Relaxed crystal structures

CuZr2O5 (Cmmm), relaxed in r2SCAN:
{"group": "Cmmm", "cell": {"a": 4.03, "b": 14.169, "c": 4.053}, "sites": [["Cu", "2a", 0, 0, 0], ["Zr", "4j", 0, 0.1572, 0.5], ["O", "2d", 0, 0, 0.5], ["O", "4i", 0, 0.1301, 0], ["O", "4j", 0, 0.3072, 0.5]]}

CuZr2O5 (P212121), relaxed in r2SCAN:
{"group": "P2_12_12_1", "cell": {"a": 7.017, "b": 3.654, "c": 15.362}, "sites": [["Cu", "4a", 0.412, 0.7497, 1.0011], ["Zr", "4a", 0.1664, 0.3787, 0.8559], ["Zr", "4a", 0.1631, 0.1284, 0.1795], ["O", "4a", 0.3832, 0.1093, 0.0991], ["O", "4a", 0.3609, 0.1308, 0.2875], ["O", "4a", 0.44, 0.386, 0.9055], ["O", "4a", 0.163, 0.816, 0.954], ["O", "4a", 0.1296, 0.629, 0.2331]]}

CuZr2O5 (P-1), relaxed in r2SCAN:
{"group": "P-1", "cell": {"a": 5.177, "b": 5.13, "c": 7.735, "alpha": 71.15, "beta": 83.04, "gamma": 92.17}, "sites": [["Cu", "1h", 0.5, 0.5, 0.5], ["Cu", "1b", 0, 0, 0.5], ["Zr", "2i", 0.5177, 0.1837, 0.1703], ["Zr", "2i", 0.9882, 0.7215, 0.1945], ["O", "2i", 0.2622, 0.4946, 0.0968], ["O", "2i", 0.2524, 0.0324, 0.969], ["O", "2i", 0.7371, 0.8333, 0.3983], ["O", "2i", 0.2321, 0.8901, 0.3271], ["O", "2i", 0.7074, 0.396, 0.2994]]}

CuZr2O5 (P-1), relaxed in r2SCAN:
{"group": "P-1", "cell": {"a": 5.034, "b": 5.251, "c": 34.326, "alpha": 90.63, "beta": 91.82, "gamma": 89.99}, "sites": [["Cu", "1g", 0, 0.5, 0.5], ["Cu", "1f", 0.5, 0, 0.5], ["Cu", "2i", 0.9755, 0.5329, 0.4069], ["Cu", "2i", 0.4869, 0.0383, 0.4082], ["Cu", "2i", 0.9906, 0.0105, 0.454], ["Cu", "2i", 0.4898, 0.5121, 0.4542], ["Zr", "2i", 0.252, 0.0441, 0.0324], ["Zr", "2i", 0.6867, 0.5449, 0.0444], ["Zr", "2i", 0.1907, 0.466, 0.1093], ["Zr", "2i", 0.6257, 0.9674, 0.1213], ["Zr", "2i", 0.1301, 0.0549, 0.1861], ["Zr", "2i", 0.5642, 0.5549, 0.1979], ["Zr", "2i", 0.0681, 0.4775, 0.2625], ["Zr", "2i", 0.5105, 0.9814, 0.2745], ["Zr", "2i", 0.0162, 0.0758, 0.3406], ["Zr", "2i", 0.4471, 0.5635, 0.348], ["O", "2i", 0.5526, 0.26, 0.0031], ["O", "2i", 0.9034, 0.8467, 0.0253], ["O", "2i", 0.0354, 0.3487, 0.0516], ["O", "2i", 0.3862, 0.7648, 0.0737], ["O", "2i", 0.4915, 0.2457, 0.0799], ["O", "2i", 0.8415, 0.6615, 0.1023], ["O", "2i", 0.9751, 0.1627, 0.1283], ["O", "2i", 0.3252, 0.7515, 0.1505], ["O", "2i", 0.4306, 0.2718, 0.1566], ["O", "2i", 0.779, 0.8616, 0.1795], ["O", "2i", 0.9172, 0.3657, 0.2046], ["O", "2i", 0.2659, 0.776, 0.2272], ["O", "2i", 0.372, 0.2558, 0.233], ["O", "2i", 0.7152, 0.6637, 0.2569], ["O", "2i", 0.8659, 0.1603, 0.2798], ["O", "2i", 0.2103, 0.7635, 0.304], ["O", "2i", 0.312, 0.2829, 0.3088], ["O", "2i", 0.6648, 0.8877, 0.3348], ["O", "2i", 0.8019, 0.3947, 0.3513], ["O", "2i", 0.2034, 0.8124, 0.3828], ["O", "2i", 0.2629, 0.3048, 0.3864], ["O", "2i", 0.752, 0.2697, 0.4332], ["O", "2i", 0.7163, 0.7689, 0.4291], ["O", "2i", 0.2552, 0.255, 0.4776], ["O", "2i", 0.2347, 0.755, 0.4762]]}

CuZr2O5 (C2), relaxed in r2SCAN:
{"group": "C2", "cell": {"a": 41.181, "b": 5.184, "c": 6.857, "beta": 92.46}, "sites": [["Cu", "2a", 0, 0.4242, 0], ["Cu", "2b", 0, 0.5, 0.5], ["Cu", "4c", -0.0004, -0.0169, 0.257], ["Cu", "4c", 0.0509, 0.5027, 0.2831], ["Cu", "4c", 0.0505, 0.5311, 0.7886], ["Zr", "4c", 0.0841, 0.0728, 0.1085], ["Zr", "4c", 0.0724, 1.0063, 0.6136], ["Zr", "4c", 0.1337, 0.5168, 0.8644], ["Zr", "4c", 0.1235, 0.5875, 0.379], ["Zr", "4c", 0.183, 0.0929, 0.6169], ["Zr", "4c", 0.171, 1.0152, 0.1303], ["Zr", "4c", 0.2314, 0.5145, 0.3669], ["Zr", "4c", 0.2197, 0.5946, 0.8819], ["O", "4c", 0.034, 0.1967, 0.1443], ["O", "4c", 0.017, 0.6781, 0.1689], ["O", "4c", 0.0282, 0.2597, 0.6527], ["O", "4c", 0.0307, 0.7724, 0.5924], ["O", "4c", 0.0798, 0.8027, 0.335], ["O", "4c", 0.0843, 0.2933, 0.4031], ["O", "4c", 0.0669, 0.8386, 0.9001], ["O", "4c", 0.0894, 0.2971, 0.8385], ["O", "4c", 0.1292, 0.3021, 0.1435], ["O", "4c", 0.1273, 0.7989, 0.0877], ["O", "4c", 0.1448, 0.3465, 0.5916], ["O", "4c", 0.1123, 0.7623, 0.6545], ["O", "4c", 0.1752, 0.8068, 0.8375], ["O", "4c", 0.1786, 0.302, 0.9089], ["O", "4c", 0.1603, 0.8531, 0.4101], ["O", "4c", 0.1939, 0.2576, 0.3368], ["O", "4c", 0.2272, 0.3077, 0.6599], ["O", "4c", 0.2242, 0.8006, 0.5888], ["O", "4c", 0.2435, 0.3583, 0.0875], ["O", "4c", 0.2081, 0.7525, 0.1609]]}

CuZr2O5 (P212121), relaxed in r2SCAN:
{"group": "P2_12_12_1", "cell": {"a": 10.425, "b": 3.372, "c": 11.494}, "sites": [["Zr", "4a", 0.1289, 0.2464, 0.9259], ["Zr", "4a", 0.1398, 0.2446, 0.2667], ["Cu", "4a", 0.174, 0.2992, 0.5918], ["O", "4a", 0.4546, 0.2569, 0.8213], ["O", "4a", 0.2057, 0.2527, 0.7599], ["O", "4a", 0.2314, 0.2497, 0.4311], ["O", "4a", 0.488, 0.2566, 0.4184], ["O", "4a", 0.1951, 0.2743, 0.0948]]}

CuZr2O5 (C2), relaxed in r2SCAN:
{"group": "C2", "cell": {"a": 69.289, "b": 5.101, "c": 5.195, "beta": 91.62}, "sites": [["Cu", "4c", 0.0592, 0.5101, 0.2255], ["Cu", "4c", 0.0341, 0.03, 0.2458], ["Cu", "4c", 0.0335, 0.5313, 0.7332], ["Cu", "4c", 0.0117, 0.5353, 0.2468], ["Cu", "4c", 0.0114, 0.0367, 0.7502], ["Zr", "4c", 0.2531, 0.4464, 0.2825], ["Zr", "4c", 0.2147, 0.0292, 0.1803], ["Zr", "4c", 0.2085, 0.5292, 0.615], ["Zr", "4c", 0.1764, 0.4466, 0.0779], ["Zr", "4c", 0.1701, 0.9462, 0.5117], ["Zr", "4c", 0.1382, 0.0298, 0.9745], ["Zr", "4c", 0.1315, 0.5288, 0.4059], ["Zr", "4c", 0.1003, 0.4477, 0.8683], ["Zr", "4c", 0.0927, 0.9404, 0.2872], ["Zr", "4c", 0.0635, 0.0505, 0.7531], ["O", "4c", 0.2411, 0.1803, 0.033], ["O", "4c", 0.2327, 0.7341, 0.4066], ["O", "4c", 0.2289, 0.2418, 0.4909], ["O", "4c", 0.2205, 0.7952, 0.8646], ["O", "4c", 0.2027, 0.2949, 0.9301], ["O", "4c", 0.1942, 0.7412, 0.3035], ["O", "4c", 0.1906, 0.2334, 0.3884], ["O", "4c", 0.1821, 0.6813, 0.7622], ["O", "4c", 0.1642, 0.1825, 0.8255], ["O", "4c", 0.1556, 0.7352, 0.1987], ["O", "4c", 0.1526, 0.2438, 0.2852], ["O", "4c", 0.1438, 0.7925, 0.659], ["O", "4c", 0.1257, 0.2894, 0.7166], ["O", "4c", 0.1169, 0.7386, 0.0881], ["O", "4c", 0.1151, 0.2293, 0.1821], ["O", "4c", 0.1054, 0.6866, 0.5519], ["O", "4c", 0.0866, 0.2045, 0.5859], ["O", "4c", 0.0771, 0.7279, -0.0228], ["O", "4c", 0.0794, 0.2276, 0.0554], ["O", "4c", 0.0657, 0.8029, 0.4437], ["O", "4c", 0.043, 0.2655, -0.0245], ["O", "4c", 0.0456, 0.2979, 0.4825], ["O", "4c", 0.0235, 0.7754, -0.0057], ["O", "4c", 0.0226, 0.7966, 0.4978], ["O", "2a", 0, 0.28, 0], ["O", "2b", 0, 0.2953, 0.5]]}

CuZr2O5 (Cc), relaxed in r2SCAN:
{"group": "Cc", "cell": {"a": 5.041, "b": 69.238, "c": 5.225, "beta": 98.55}, "sites": [["Cu", "4a", 0.2006, 0.2041, 0.2067], ["Cu", "4a", 0.7, 0.2048, 0.728], ["Cu", "4a", 0.6969, 0.2274, 0.1732], ["Cu", "4a", 0.1946, 0.2267, 0.6699], ["Cu", "4a", 0.1869, 0.2499, 0.1664], ["Zr", "4a", 0.2621, 0.016, 0.7204], ["Zr", "4a", 0.7073, 0.0223, 0.2977], ["Zr", "4a", 0.7077, 0.0543, 0.7976], ["Zr", "4a", 0.2618, 0.0606, 0.22], ["Zr", "4a", 0.2628, 0.0927, 0.7211], ["Zr", "4a", 0.7066, 0.0988, 0.2991], ["Zr", "4a", 0.7116, 0.1309, 0.7978], ["Zr", "4a", 0.2595, 0.1371, 0.2162], ["Zr", "4a", 0.2708, 0.1701, 0.7319], ["Zr", "4a", 0.7043, 0.1743, 0.3132], ["O", "4a", 0.5394, 0.9992, 0.5261], ["O", "4a", 0.066, 0.0081, 0.3333], ["O", "4a", 0.9034, 0.0301, 0.6847], ["O", "4a", 0.4304, 0.0375, 0.9921], ["O", "4a", 0.4302, 0.0391, 0.4919], ["O", "4a", 0.9034, 0.0465, 0.1848], ["O", "4a", 0.0671, 0.0684, 0.8325], ["O", "4a", 0.539, 0.0758, 0.5255], ["O", "4a", 0.5398, 0.0774, 0.0262], ["O", "4a", 0.0669, 0.0849, 0.332], ["O", "4a", 0.9008, 0.1063, 0.6886], ["O", "4a", 0.4326, 0.114, 0.9948], ["O", "4a", 0.4308, 0.1158, 0.4928], ["O", "4a", 0.9016, 0.1235, 0.1899], ["O", "4a", 0.0775, 0.1437, 0.8225], ["O", "4a", 0.5375, 0.1522, 0.5212], ["O", "4a", 0.5435, 0.1538, 0.0285], ["O", "4a", 0.0769, 0.1635, 0.3067], ["O", "4a", 0.9037, 0.1797, 0.6998], ["O", "4a", 0.4657, 0.1915, 1.0105], ["O", "4a", 0.4275, 0.1918, 0.4975], ["O", "4a", 0.9318, 0.2128, 0.4183], ["O", "4a", 0.9681, 0.2191, 0.9397], ["O", "4a", 0.4377, 0.2355, 0.4157], ["O", "4a", 0.4454, 0.2413, 0.9188]]}

CuZr2O5 (I4/m), relaxed in r2SCAN:
{"group": "I4/m", "cell": {"a": 8.158, "c": 5.269}, "sites": [["Cu", "4e", 0, 0, 0.2287], ["Zr", "8h", 0.1852, 0.3838, 0], ["O", "4d", 0, 0.5, 0.25], ["O", "16i", 0.1017, 0.2073, 0.2628]]}

CuZr2O5 (P-1), relaxed in r2SCAN:
{"group": "P-1", "cell": {"a": 5.019, "b": 5.262, "c": 20.593, "alpha": 90.87, "beta": 88.61, "gamma": 89.96}, "sites": [["Cu", "1b", 0, 0, 0.5], ["Cu", "1h", 0.5, 0.5, 0.5], ["Cu", "2i", 0.0049, 0.5268, 0.4221], ["Cu", "2i", 0.5146, 0.0319, 0.4238], ["Zr", "2i", 0.2404, 0.0442, 0.0541], ["Zr", "2i", 0.6703, 0.5452, 0.0736], ["Zr", "2i", 0.1507, 0.4695, 0.1813], ["Zr", "2i", 0.5883, 0.9736, 0.201], ["Zr", "2i", 0.0698, 0.0695, 0.3113], ["Zr", "2i", 0.4979, 0.5579, 0.3237], ["O", "2i", 0.5523, 0.2608, 0.0047], ["O", "2i", 0.8895, 0.8548, 0.0437], ["O", "2i", 0.0231, 0.3588, 0.084], ["O", "2i", 0.3605, 0.7678, 0.1227], ["O", "2i", 0.4658, 0.2468, 0.132], ["O", "2i", 0.7984, 0.6537, 0.1721], ["O", "2i", 0.9432, 0.1513, 0.2095], ["O", "2i", 0.2769, 0.7561, 0.2503], ["O", "2i", 0.3778, 0.2761, 0.2584], ["O", "2i", 0.7198, 0.8822, 0.3017], ["O", "2i", 0.8526, 0.3895, 0.3289], ["O", "2i", 0.2392, 0.8075, 0.3814], ["O", "2i", 0.3008, 0.2999, 0.3879], ["O", "2i", 0.7746, 0.2616, 0.4659], ["O", "2i", 0.7317, 0.7604, 0.4582]]}

CuZr2O5 (P21/c), relaxed in r2SCAN:
{"group": "P2_1/c", "cell": {"a": 13.898, "b": 5.216, "c": 10.851, "beta": 111.76}, "sites": [["Cu", "4e", 0.0116, 0.0288, 0.3723], ["Cu", "4e", 0.1001, 0.0059, 0.1076], ["Zr", "4e", 0.1774, 0.5563, 0.3714], ["Zr", "4e", 0.2363, 0.0415, 0.5988], ["Zr", "4e", 0.3754, 0.5405, 0.8827], ["Zr", "4e", 0.4301, 0.0424, 0.1085], ["O", "4e", 0.0722, 0.6956, 0.7369], ["O", "4e", 0.1101, 0.7234, 0.9939], ["O", "4e", 0.1189, 0.2178, 0.9675], ["O", "4e", 0.1239, 0.1658, 0.6977], ["O", "4e", 0.2781, 0.6745, 0.272], ["O", "4e", 0.3056, 0.2441, 0.4653], ["O", "4e", 0.3066, 0.7409, 0.0162], ["O", "4e", 0.3289, 0.1685, 0.209], ["O", "4e", 0.4754, 0.6706, 0.7827], ["O", "4e", 0.4996, 0.2425, 0.9751]]}

CuZr2O5 (P21), relaxed in r2SCAN:
{"group": "P2_1", "cell": {"a": 3.495, "b": 3.847, "c": 68.219, "beta": 90.55}, "sites": [["Cu", "2a", 0.7918, 0.4983, 0.3995], ["Cu", "2a", 0.1898, -0.001, 0.4218], ["Cu", "2a", 0.6946, 0.499, 0.4435], ["Cu", "2a", 0.2895, -0.001, 0.4669], ["Cu", "2a", 0.7937, 0.499, 0.4883], ["Zr", "2a", 0.7534, 0.1773, 0.018], ["Zr", "2a", 0.2611, 0.3459, 0.0596], ["Zr", "2a", 0.7679, 0.8459, 0.0955], ["Zr", "2a", 0.2756, 0.6772, 0.1371], ["Zr", "2a", 0.7823, 0.1772, 0.1731], ["Zr", "2a", 0.2901, 0.3458, 0.2147], ["Zr", "2a", 0.7968, 0.8459, 0.2506], ["Zr", "2a", 0.3046, 0.6799, 0.2923], ["Zr", "2a", 0.811, 0.1747, 0.3282], ["Zr", "2a", 0.3142, 0.0033, 0.3701], ["O", "2a", 0.751, 0.6683, 0.0051], ["O", "2a", 0.2561, 0.0552, 0.0326], ["O", "2a", 0.7584, 0.4679, 0.045], ["O", "2a", 0.2635, 0.8549, 0.0725], ["O", "2a", 0.7654, 0.3549, 0.0827], ["O", "2a", 0.2706, 0.9679, 0.1102], ["O", "2a", 0.7729, 0.5552, 0.1225], ["O", "2a", 0.278, 0.1682, 0.15], ["O", "2a", 0.7799, 0.6682, 0.1602], ["O", "2a", 0.2851, 0.0552, 0.1877], ["O", "2a", 0.7874, 0.4678, 0.2001], ["O", "2a", 0.2925, 0.8548, 0.2276], ["O", "2a", 0.7944, 0.3549, 0.2378], ["O", "2a", 0.2995, 0.9685, 0.2652], ["O", "2a", 0.8019, 0.557, 0.2777], ["O", "2a", 0.307, 0.1698, 0.305], ["O", "2a", 0.809, 0.6833, 0.3155], ["O", "2a", 0.3139, 0.2922, 0.3425], ["O", "2a", 0.8188, 0.8936, 0.3561], ["O", "2a", 0.3817, 0.493, 0.3811], ["O", "2a", 0.8853, 0.9979, 0.3966], ["O", "2a", 0.0883, 0.4991, 0.4235], ["O", "2a", 0.5819, -0.001, 0.4425], ["O", "2a", 0.4003, 0.499, 0.4677], ["O", "2a", 0.9047, -0.001, 0.4875]]}
